Relaxed structures: Imma Zn2SnO4(001) [spinel (100)] on Cmm2 V2MoO8(010)

2 cells of Zn2SnO4(001) on 5 of V2MoO8(010), with [1-10] along [201]; the film is strained by +2.1% and −4.1% in the plane and +1.4% along its normal. The learned potential PET-MAD placed the film on the substrate, for up to three pairs of terminations. DFT then relaxed up to 6 Å on each side of the interface, with the rest of the substrate held and the rest of the film rigid, and the same atoms of each slab alone.

The strained slab of Imma Zn2SnO4(001) [spinel (100)] alone (96 O, 24 Sn and 48 Zn atoms), relaxed in r2SCAN+rVV10:
168
Lattice="-7.3084 3.9991 0 -3.6542 -7.9982 0 0 0 38.4" pbc="T T F"
O -6.568 -4.359 6.944
O -3.615 -3.17 6.944
O -1.087 -2.36 6.944
O -5.442 2.828 6.944
O -10.002 -2.153 7.006
O -7.489 -1.378 7.007
O -4.521 -0.153 7.006
O -2.008 0.622 7.007
Sn -8.295 -3.27 7.14
Sn -2.814 -1.271 7.141
Sn -9.196 -0.26 7.141
Sn -3.715 1.739 7.141
Zn -5.092 -3.765 8.19
Zn -6.919 2.234 8.19
O -8.293 -3.174 9.144
O -2.812 -1.175 9.144
O -9.199 -0.356 9.144
O -3.718 1.643 9.144
Zn -10.142 -2.268 9.185
Zn -7.351 -1.263 9.187
Zn -4.661 -0.268 9.185
Zn -1.869 0.737 9.187
O -4.643 -5.342 9.334
O -5.541 -2.187 9.334
O -6.47 0.656 9.334
O -7.368 3.812 9.334
Zn -7.832 -4.764 10.198
Zn -2.35 -2.765 10.198
Sn -4.635 -5.265 11.386
O -6.4 -4.179 11.427
O -3.783 -3.349 11.427
O -10.174 -2.346 11.362
Sn -5.547 -2.264 11.386
O -7.317 -1.184 11.362
O -4.692 -0.346 11.362
Sn -6.462 0.734 11.386
O -1.835 0.816 11.362
O -8.227 1.82 11.427
O -5.61 2.649 11.427
Sn -7.374 3.735 11.386
Zn -8.745 -1.764 12.648
Zn -3.264 0.235 12.648
O -4.638 -5.168 13.422
O -5.544 -2.359 13.423
O -6.465 0.83 13.422
O -7.371 3.639 13.423
Zn -6.461 -4.263 13.575
Zn -3.72 -3.264 13.576
Zn -8.288 1.735 13.575
Zn -5.547 2.734 13.576
O -8.285 -3.36 13.729
O -2.804 -1.361 13.729
O -9.205 -0.169 13.729
O -3.724 1.831 13.729
Zn -4.178 -6.763 14.504
Zn -6.005 -0.764 14.504
O -6.514 -4.343 15.753
Sn -8.288 -3.264 15.769
O -3.668 -3.186 15.753
O -10.063 -2.186 15.786
O -7.428 -1.343 15.786
Sn -2.807 -1.264 15.769
Sn -9.202 -0.265 15.77
O -4.582 -0.187 15.786
O -1.946 0.657 15.786
O -8.341 1.656 15.753
Sn -3.721 1.734 15.77
O -5.495 2.813 15.753
Zn -5.091 -3.764 17.036
Zn -6.918 2.235 17.036
O -8.292 -3.169 17.811
O -2.811 -1.169 17.811
O -9.198 -0.36 17.811
O -3.716 1.64 17.811
Zn -10.115 -2.264 17.964
Zn -7.375 -1.265 17.964
Zn -4.633 -0.264 17.964
Zn -1.893 0.735 17.964
O -4.631 -5.36 18.117
O -5.551 -2.169 18.117
O -6.458 0.639 18.117
O -7.378 3.83 18.117
Zn -7.832 -4.763 18.893
Zn -2.351 -2.764 18.893
O -10.168 -2.343 20.141
O -7.322 -1.186 20.142
O -4.686 -0.343 20.141
O -1.841 0.813 20.142
Sn -4.634 -5.264 20.158
O -6.409 -4.186 20.174
O -3.773 -3.342 20.175
Sn -5.548 -2.265 20.158
Sn -6.461 0.735 20.158
O -8.236 1.813 20.174
O -5.6 2.656 20.175
Sn -7.375 3.734 20.158
Zn -8.745 -1.764 21.425
Zn -3.264 0.235 21.425
O -4.638 -5.168 22.2
O -5.544 -2.359 22.2
O -6.465 0.83 22.2
O -7.371 3.639 22.2
Zn -6.461 -4.263 22.353
Zn -3.72 -3.264 22.353
Zn -8.288 1.735 22.353
Zn -5.547 2.734 22.353
O -8.285 -3.36 22.506
O -2.804 -1.361 22.506
O -9.205 -0.169 22.506
O -3.724 1.831 22.506
Zn -4.178 -6.763 23.282
Zn -6.005 -0.764 23.282
O -6.514 -4.343 24.53
Sn -8.288 -3.264 24.547
O -3.668 -3.186 24.53
Sn -2.807 -1.264 24.547
Sn -9.202 -0.265 24.547
O -8.341 1.656 24.53
Sn -3.721 1.734 24.547
O -5.495 2.813 24.53
O -10.063 -2.186 24.563
O -7.428 -1.343 24.564
O -4.582 -0.187 24.563
O -1.946 0.657 24.564
Zn -5.091 -3.764 25.813
Zn -6.918 2.235 25.813
O -8.292 -3.169 26.588
O -2.811 -1.169 26.588
O -9.198 -0.36 26.589
O -3.716 1.64 26.589
Zn -10.115 -2.264 26.741
Zn -7.375 -1.265 26.741
Zn -4.633 -0.264 26.741
Zn -1.893 0.735 26.741
O -4.632 -5.368 26.863
O -5.551 -2.16 26.864
O -6.459 0.631 26.863
O -7.379 3.839 26.864
Zn -7.833 -4.765 27.649
Zn -2.352 -2.765 27.649
Sn -4.641 -5.246 28.898
O -6.399 -4.18 28.904
O -3.785 -3.35 28.908
Sn -5.542 -2.282 28.901
Sn -6.468 0.752 28.898
O -8.226 1.819 28.904
O -5.612 2.649 28.908
Sn -7.369 3.717 28.901
O -10.2 -2.351 28.953
O -7.291 -1.177 28.961
O -4.718 -0.352 28.953
O -1.809 0.822 28.961
Zn -8.756 -1.772 30.363
Zn -3.275 0.228 30.363
O -4.659 -5.066 31.008
O -5.537 -2.462 31.011
O -6.486 0.933 31.008
O -7.364 3.536 31.011
Zn -6.633 -4.31 31.082
Zn -3.559 -3.224 31.097
Zn -1.152 -2.31 31.082
Zn -5.386 2.774 31.097
O -8.332 -3.397 31.252
O -2.85 -1.398 31.252
O -9.163 -0.141 31.25
O -3.682 1.859 31.25
Zn -4.229 -6.776 31.464
Zn -6.056 -0.778 31.464
